Relaxed structures from a DFT study of Si on As's site at the Ga core of the 90° Shockley partial in GaAs (F-43m)

They can include metastable forms and reference structures, such as a clean host or a free molecule. Learned potentials proposed many of the starting structures, and made any amorphous part.

The defect in the dipole's cell (As287Ga288Si, charge -1), relaxed in r2SCAN:
576
Lattice="19.6274 -19.6999 0.0151 21.968 19.6999 -0.0305 0 0 16.0337" pbc="T T T"
Ga 22.726 -15.999 0.01
As 15.681 -13.529 0.01
As 22.625 -13.54 0.007
Ga 18.004 -12.705 0.011
As 10.983 -10.245 0.023
As 17.97 -10.247 0.008
Ga 20.289 -9.431 0.005
As 20.323 -6.973 0.006
As 27.2 -6.99 0
Ga 22.639 -6.152 0.002
Ga 29.503 -6.201 0.019
Ga 8.603 -6.102 0.029
As 15.83 -3.673 0.012
As 22.763 -3.691 0.001
As 29.56 -3.742 0.012
As 8.519 -3.647 0.012
Ga 3.812 -2.868 0.015
Ga 18.179 -2.873 -0.002
Ga 25.081 -2.862 -0.007
As 18.533 -0.426 0.002
Ga 1.108 0.414 0.021
As 35.446 2.83 0.003
As 21.14 2.87 -0.004
As 14.357 2.991 -0.008
Ga 16.636 3.745 0.001
Ga 23.468 3.708 -0.006
Ga 37.759 3.715 -0.012
As 30.602 6.11 0.031
As 16.709 6.183 0.006
As 23.58 6.163 -0.002
Ga 19 6.989 -0.002
Ga 25.909 6.98 0.002
Ga 32.94 6.97 -0.001
As 12.132 9.408 -0.013
As 19.021 9.437 0.003
As 25.947 9.44 -0.002
Ga 14.427 10.202 0.026
Ga 21.318 10.265 -0.006
Ga 28.273 10.269 0.012
As 21.278 12.72 -0.01
As 28.25 12.731 -0.006
Ga 16.685 13.464 -0.009
Ga 23.582 13.544 -0.012
As 23.471 16 -0.022
Ga 18.847 16.8 -0.02
As 3.447 -0.416 0.077
Ga 7.918 0.393 0.056
Ga 30.585 3.626 0.085
As 14.401 12.643 0.068
Ga 31.87 -3.014 0.215
Ga 13.891 0.604 0.284
As 32.427 -0.624 0.723
Ga 11.638 0.589 1.311
As 34.721 -0.613 1.742
Ga 12.186 -5.962 1.925
Si 12.229 -3.553 1.854
As 28.789 -0.472 1.949
Ga 24.322 0.427 1.933
As 10.971 2.923 1.895
Ga 8.704 7.007 1.945
As 16.983 -16.815 2.011
Ga 19.29 -15.984 2.015
As 19.172 -13.532 2.011
As 26.046 -13.509 1.988
Ga 14.474 -12.735 2.015
Ga 21.478 -12.714 2.009
As 14.466 -10.257 2.008
As 21.44 -10.259 2.006
As 28.305 -10.26 1.988
Ga 30.614 -9.511 2.001
Ga 9.815 -9.371 2.029
Ga 16.8 -9.423 2.013
Ga 23.741 -9.433 2.006
As 30.604 -7.082 2.008
As 16.835 -6.958 2.018
As 23.769 -6.98 2.005
As 9.845 -6.893 2.015
Ga 26.072 -6.174 2.001
Ga 19.17 -6.149 2.011
As 5.025 -3.668 2.027
As 19.303 -3.689 2.016
As 26.166 -3.716 1.998
Ga 35.103 -3.033 2.008
Ga 21.637 -2.859 2.001
Ga 28.468 -2.93 2.013
Ga 14.578 -2.82 1.97
As 21.97 -0.41 1.984
Ga 17.492 0.409 2.032
Ga 39.272 0.433 1.971
As 4.24 2.869 1.999
As 17.717 2.868 2.004
As 24.634 2.874 1.987
Ga 34.156 3.583 2.008
Ga 6.496 3.749 1.96
Ga 20.016 3.698 2.003
Ga 27.005 3.673 1.997
Ga 13.211 3.813 1.97
As 27.086 6.141 2
As 34.102 6.081 1.994
As 13.269 6.234 2.001
As 20.127 6.154 2.003
Ga 15.572 6.981 2.01
Ga 22.433 6.988 2.002
Ga 29.434 6.951 2.041
As 15.579 9.418 2.025
As 22.47 9.446 2.001
As 29.463 9.434 2.014
Ga 17.868 10.239 2.008
Ga 24.785 10.274 2.001
As 17.829 12.688 2.007
As 24.76 12.734 1.996
Ga 20.114 13.524 1.996
Ga 27.081 13.572 2.001
As 20.002 15.978 1.984
Ga 22.283 16.816 1.981
As 21.956 19.273 1.985
Ga 32.888 -6.303 2.115
Ga 7.357 -2.805 2.062
As 15.221 -0.418 2.062
Ga 4.656 0.418 2.064
As 31.708 2.777 2.138
As 32.852 -3.871 2.239
As 7.034 -0.346 2.2
Ga 31.033 0.402 2.453
As 11.762 -0.371 3.642
Ga 11.225 -2.795 3.868
As 38.074 -0.428 3.914
Ga 27.644 0.409 3.903
Ga 35.692 0.419 3.88
Ga 9.862 3.795 3.921
As 9.846 6.229 3.942
As 20.441 -16.824 4.017
Ga 22.735 -15.997 4.02
As 15.678 -13.54 4.014
As 22.62 -13.546 4.013
Ga 18.002 -12.714 4.013
Ga 24.912 -12.724 4.007
As 10.984 -10.254 4.023
As 17.971 -10.256 4.011
As 24.865 -10.277 4.007
Ga 27.16 -9.48 3.997
Ga 13.309 -9.369 4.006
Ga 20.29 -9.438 4.01
As 20.327 -6.981 4.008
As 27.157 -7.045 4.005
As 13.317 -6.892 3.963
Ga 29.465 -6.334 4.011
Ga 22.638 -6.153 4.006
Ga 15.669 -6.094 4.02
Ga 8.679 -5.992 4.016
As 29.459 -3.918 4.001
As 36.234 -3.767 4.031
As 22.76 -3.697 4.002
As 15.773 -3.629 4.005
As 8.699 -3.488 4.04
Ga 3.785 -2.88 4.018
Ga 18.146 -2.853 4.018
Ga 25.072 -2.874 3.998
As 3.444 -0.424 4.016
As 25.346 -0.42 3.973
Ga 1.129 0.42 3.994
Ga 14.054 0.392 4.035
Ga 20.867 0.418 4.024
As 28.148 2.832 4.025
As 14.287 2.869 3.957
As 21.153 2.871 4.003
As 35.416 2.862 3.996
As 7.577 2.993 3.989
Ga 16.578 3.682 4.001
Ga 23.482 3.704 3.996
Ga 37.756 3.704 3.978
As 16.68 6.138 4.012
As 23.594 6.165 4.001
Ga 12.136 7.013 4.003
Ga 18.978 6.961 4.006
Ga 25.924 6.991 4.002
Ga 32.942 6.957 4.008
As 12.127 9.442 4.009
As 19.009 9.414 4.007
As 25.968 9.46 4.001
Ga 14.436 10.192 4.038
Ga 21.306 10.251 4.005
Ga 28.3 10.307 4.008
As 21.269 12.707 4
As 28.308 12.788 3.999
Ga 16.685 13.482 4.019
Ga 23.572 13.533 3.996
As 23.453 15.987 3.987
Ga 18.849 16.819 3.98
As 18.524 -0.408 4.074
Ga 30.568 3.619 4.132
As 30.597 6.104 4.073
As 14.42 12.622 4.079
Ga 31.668 -3.042 4.242
Ga 8.076 0.599 4.286
As 31.154 -0.637 4.77
Ga 10.32 0.594 5.322
As 28.851 -0.62 5.762
As 34.775 -0.477 5.927
Ga 39.25 0.421 5.928
As 10.939 2.923 5.908
As 16.961 -16.824 6.015
Ga 19.275 -15.996 6.019
As 19.162 -13.541 6.02
As 26.045 -13.507 6.025
Ga 14.512 -12.696 6.019
Ga 21.472 -12.724 6.019
As 21.432 -10.268 6.017
As 28.308 -10.262 6.002
As 14.487 -10.232 6.004
Ga 30.608 -9.486 6.03
Ga 9.822 -9.38 6.026
Ga 16.817 -9.417 6.014
Ga 23.733 -9.444 6.009
As 30.602 -7.054 6.038
As 16.854 -6.96 6.004
As 23.755 -6.994 6.012
As 9.833 -6.893 6.023
Ga 26.058 -6.203 6.01
Ga 19.186 -6.15 6.012
Ga 12.187 -6.039 5.994
As 26.127 -3.756 6.011
As 4.992 -3.7 6.019
As 19.318 -3.695 6.006
As 12.225 -3.553 6.006
Ga 28.424 -3.025 5.985
Ga 21.65 -2.865 6.009
Ga 35.076 -2.942 6.018
Ga 7.302 -2.821 6.005
Ga 14.642 -2.789 6.042
As 21.988 -0.417 6.018
Ga 24.303 0.44 5.998
As 4.236 2.874 6.013
As 17.694 2.862 6.011
As 24.619 2.885 6.009
Ga 13.23 3.708 5.969
Ga 20.009 3.685 6.004
Ga 26.974 3.703 6.002
Ga 34.235 3.697 6.038
Ga 6.503 3.751 6.017
As 20.121 6.146 6.009
As 13.255 6.16 5.991
As 27.077 6.164 6.014
As 34.156 6.158 6.01
Ga 8.71 6.998 5.963
Ga 15.552 6.956 6.017
Ga 22.431 6.976 6.004
Ga 29.421 6.981 6.048
As 15.572 9.399 6.039
As 22.467 9.434 6.007
As 29.459 9.456 6.021
Ga 17.865 10.22 6.012
Ga 24.782 10.259 6.005
As 17.836 12.667 6.01
As 24.749 12.717 6
Ga 20.114 13.529 6.002
Ga 27.067 13.547 5.995
As 20.002 15.988 5.989
Ga 22.286 16.825 5.99
As 21.974 19.286 5.964
Ga 32.896 -6.291 6.092
As 6.751 -0.407 6.093
Ga 4.475 0.41 6.054
Ga 17.32 0.414 6.069
As 32.865 -3.856 6.172
As 14.931 -0.334 6.192
As 31.908 2.829 6.152
Ga 32.549 0.447 6.459
As 10.2 -0.389 7.635
Ga 10.823 -2.777 7.91
As 25.507 -0.419 7.939
Ga 27.897 0.422 7.898
Ga 35.929 0.394 7.883
Ga 9.874 3.768 7.926
As 20.433 -16.826 8.026
Ga 22.726 -15.999 8.026
As 15.683 -13.53 8.026
As 22.625 -13.541 8.023
Ga 18.005 -12.707 8.027
Ga 24.908 -12.682 8.016
As 10.983 -10.245 8.036
As 17.972 -10.248 8.022
As 24.879 -10.237 8.015
Ga 13.319 -9.408 8.012
Ga 20.291 -9.433 8.022
Ga 27.182 -9.439 8.005
As 20.326 -6.975 8.021
As 27.201 -6.99 8.016
As 13.357 -6.938 7.984
Ga 22.642 -6.152 8.019
Ga 29.503 -6.201 8.035
Ga 8.603 -6.111 8.029
Ga 15.706 -6.137 8.014
As 36.224 -3.794 8.005
As 8.504 -3.656 8.031
As 15.833 -3.682 8.007
As 22.766 -3.691 8.017
As 29.561 -3.742 8.029
Ga 3.807 -2.867 8.033
Ga 18.19 -2.871 8.015
Ga 25.083 -2.862 8.01
As 18.533 -0.425 8.016
As 38.223 -0.436 7.965
Ga 1.107 0.414 8.038
Ga 20.851 0.42 8.001
As 35.446 2.83 8.02
As 7.63 2.876 7.999
As 21.14 2.87 8.013
As 28.185 2.861 7.983
As 14.357 2.997 8.008
Ga 16.638 3.746 8.016
Ga 23.469 3.709 8.011
Ga 37.759 3.714 8.004
As 30.603 6.112 8.047
As 9.839 6.204 7.963
As 16.708 6.183 8.022
As 23.581 6.164 8.015
Ga 12.137 6.976 7.993
Ga 19.001 6.989 8.015
Ga 25.91 6.98 8.019
Ga 32.941 6.969 8.016
As 12.131 9.409 8.004
As 19.021 9.437 8.02
As 25.947 9.44 8.015
Ga 14.427 10.203 8.043
Ga 21.317 10.264 8.011
Ga 28.275 10.267 8.026
As 21.278 12.72 8.008
As 28.249 12.73 8.01
Ga 16.684 13.464 8.008
Ga 23.582 13.544 8.005
As 23.468 15.999 7.997
Ga 18.846 16.8 7.996
As 3.446 -0.416 8.094
Ga 7.91 0.391 8.073
Ga 30.586 3.627 8.102
As 14.401 12.643 8.085
Ga 31.87 -3.014 8.232
Ga 13.889 0.61 8.28
As 32.427 -0.624 8.74
Ga 11.644 0.601 9.321
As 34.721 -0.614 9.759
As 12.243 -3.566 9.868
Ga 24.325 0.428 9.95
As 10.97 2.927 9.912
As 16.984 -16.816 10.027
Ga 19.29 -15.985 10.032
As 19.173 -13.533 10.028
As 26.046 -13.508 10.005
Ga 14.476 -12.739 10.031
Ga 21.479 -12.715 10.025
As 14.469 -10.259 10.023
As 21.442 -10.26 10.023
As 28.304 -10.258 10.006
Ga 30.614 -9.511 10.018
Ga 9.822 -9.38 10.046
Ga 16.805 -9.43 10.029
Ga 23.743 -9.434 10.023
As 30.604 -7.082 10.025
As 16.843 -6.963 10.033
As 23.77 -6.981 10.021
As 9.832 -6.891 10.033
Ga 19.179 -6.152 10.027
Ga 26.074 -6.174 10.018
Ga 12.187 -6.047 9.958
As 5.025 -3.668 10.044
As 19.308 -3.691 10.032
As 26.167 -3.716 10.015
Ga 35.103 -3.033 10.025
Ga 21.642 -2.858 10.018
Ga 28.47 -2.93 10.03
Ga 14.688 -2.814 9.994
As 28.79 -0.472 9.966
As 21.972 -0.409 10.001
Ga 17.498 0.406 10.048
Ga 39.272 0.432 9.988
As 4.239 2.869 10.016
As 17.715 2.866 10.021
As 24.636 2.875 10.004
Ga 34.157 3.581 10.025
Ga 6.495 3.749 9.977
Ga 20.015 3.696 10.02
Ga 27.007 3.675 10.014
Ga 13.212 3.813 9.987
As 27.089 6.144 10.017
As 34.103 6.08 10.011
As 13.268 6.234 10.019
As 20.126 6.153 10.02
Ga 8.703 7.009 9.963
Ga 15.572 6.98 10.027
Ga 22.433 6.988 10.019
As 15.579 9.418 10.042
As 22.47 9.446 10.018
As 29.465 9.438 10.031
Ga 17.867 10.239 10.025
Ga 24.786 10.274 10.018
As 17.828 12.687 10.024
As 24.761 12.734 10.013
Ga 20.113 13.523 10.013
Ga 27.082 13.572 10.018
As 20 15.977 10.001
Ga 22.28 16.816 9.998
As 21.955 19.273 10.002
Ga 32.888 -6.303 10.132
Ga 7.352 -2.796 10.082
As 15.209 -0.401 10.078
Ga 4.65 0.419 10.082
Ga 29.437 6.952 10.057
As 7.031 -0.341 10.219
As 31.708 2.777 10.155
As 32.852 -3.871 10.256
Ga 31.034 0.402 10.47
As 11.754 -0.364 11.651
Ga 11.209 -2.76 11.937
As 38.073 -0.429 11.931
Ga 27.645 0.409 11.92
Ga 35.692 0.418 11.897
Ga 9.86 3.796 11.941
As 20.441 -16.824 12.034
Ga 22.735 -15.997 12.038
As 15.68 -13.543 12.029
As 22.62 -13.546 12.031
Ga 18.003 -12.716 12.03
Ga 24.911 -12.724 12.024
As 10.984 -10.255 12.044
As 17.974 -10.259 12.028
As 24.865 -10.276 12.024
Ga 27.16 -9.479 12.015
Ga 13.31 -9.381 12.02
Ga 20.293 -9.44 12.027
As 20.33 -6.983 12.026
As 27.157 -7.044 12.022
As 13.327 -6.896 11.999
Ga 29.466 -6.334 12.028
Ga 22.641 -6.154 12.023
Ga 15.684 -6.107 12.036
Ga 8.681 -5.996 12.049
As 29.459 -3.918 12.018
As 36.233 -3.767 12.049
As 22.762 -3.697 12.019
As 15.78 -3.642 12.047
Ga 3.784 -2.879 12.037
Ga 18.16 -2.852 12.034
Ga 25.074 -2.874 12.015
As 3.442 -0.423 12.034
As 25.347 -0.42 11.99
Ga 1.127 0.42 12.011
Ga 20.868 0.419 12.04
As 28.148 2.833 12.042
As 14.284 2.864 11.975
As 21.153 2.871 12.02
As 35.416 2.861 12.013
As 7.575 2.994 12.006
Ga 16.577 3.678 12.02
Ga 23.483 3.704 12.013
Ga 37.757 3.701 11.994
As 16.679 6.135 12.029
As 9.845 6.23 11.958
As 23.595 6.166 12.017
Ga 12.135 7.012 12.021
Ga 18.977 6.959 12.023
Ga 25.925 6.992 12.019
Ga 32.943 6.954 12.025
As 12.127 9.441 12.026
As 19.008 9.412 12.024
As 25.97 9.461 12.018
Ga 21.305 10.25 12.022
Ga 28.303 10.308 12.028
As 21.269 12.706 12.017
As 28.309 12.79 12.017
Ga 16.685 13.481 12.036
Ga 23.571 13.533 12.014
As 23.452 15.987 12.003
Ga 18.848 16.819 11.998
As 8.703 -3.491 12.051
As 18.522 -0.407 12.093
Ga 14.052 0.387 12.069
Ga 30.569 3.619 12.149
As 30.597 6.104 12.09
Ga 14.436 10.192 12.055
As 14.419 12.622 12.095
Ga 31.668 -3.042 12.259
Ga 8.074 0.602 12.306
As 31.154 -0.637 12.787
Ga 10.311 0.589 13.356
As 28.851 -0.62 13.779
As 34.776 -0.478 13.944
Ga 39.25 0.421 13.945
As 10.94 2.92 13.922
As 16.96 -16.824 14.033
Ga 19.275 -15.996 14.037
As 19.162 -13.541 14.038
As 26.044 -13.506 14.042
Ga 14.513 -12.699 14.032
Ga 21.471 -12.724 14.037
As 21.432 -10.268 14.035
As 28.307 -10.261 14.019
As 14.489 -10.237 14.019
Ga 30.608 -9.486 14.047
Ga 9.822 -9.38 14.049
Ga 16.818 -9.419 14.03
Ga 23.733 -9.444 14.027
As 16.856 -6.961 14.027
As 23.755 -6.994 14.03
Ga 19.187 -6.15 14.028
Ga 26.058 -6.203 14.028
Ga 12.188 -6.042 14.03
As 26.127 -3.756 14.028
As 4.998 -3.698 14.031
As 19.319 -3.695 14.025
As 12.22 -3.559 14.031
Ga 28.424 -3.025 14.003
Ga 21.651 -2.865 14.025
Ga 35.076 -2.942 14.035
Ga 7.311 -2.817 14.041
As 21.987 -0.417 14.035
Ga 24.303 0.439 14.014
As 4.235 2.875 14.03
As 17.692 2.86 14.029
As 24.619 2.885 14.025
Ga 13.23 3.705 13.989
Ga 20.007 3.684 14.022
Ga 26.974 3.703 14.019
Ga 6.502 3.752 14.036
As 20.12 6.145 14.026
As 13.255 6.158 14.008
As 27.077 6.164 14.031
As 34.156 6.157 14.028
Ga 8.709 6.998 13.98
Ga 15.552 6.954 14.035
Ga 22.43 6.976 14.021
As 22.467 9.434 14.023
As 29.459 9.456 14.04
Ga 17.865 10.219 14.029
Ga 24.782 10.259 14.022
As 17.836 12.666 14.027
As 24.75 12.717 14.016
Ga 20.114 13.529 14.019
Ga 27.068 13.549 14.016
As 20.003 15.988 14.006
Ga 22.287 16.825 14.007
As 21.974 19.285 13.982
As 30.602 -7.054 14.056
As 9.834 -6.893 14.051
Ga 32.896 -6.291 14.109
Ga 14.635 -2.798 14.082
As 6.75 -0.404 14.112
Ga 4.474 0.41 14.071
Ga 17.317 0.411 14.091
Ga 34.235 3.697 14.055
Ga 29.421 6.981 14.066
As 15.572 9.398 14.055
As 32.865 -3.856 14.19
As 14.928 -0.341 14.218
As 31.908 2.828 14.169
Ga 32.549 0.446 14.476
As 10.197 -0.402 15.652
Ga 27.896 0.421 15.915
Ga 35.929 0.395 15.9
Ga 9.875 3.765 15.944
As 20.433 -16.826 16.043
Ga 24.908 -12.681 16.033
As 24.878 -10.237 16.033
Ga 13.32 -9.408 16.025
Ga 27.182 -9.439 16.022
As 13.355 -6.949 16.012
Ga 15.695 -6.127 16.03
As 36.225 -3.794 16.022
Ga 10.863 -2.783 16.019
As 25.505 -0.42 15.956
As 38.224 -0.435 15.983
Ga 20.848 0.419 16.017
As 7.63 2.876 16.016
As 28.184 2.86 16
As 9.84 6.201 15.979
Ga 12.137 6.975 16.01
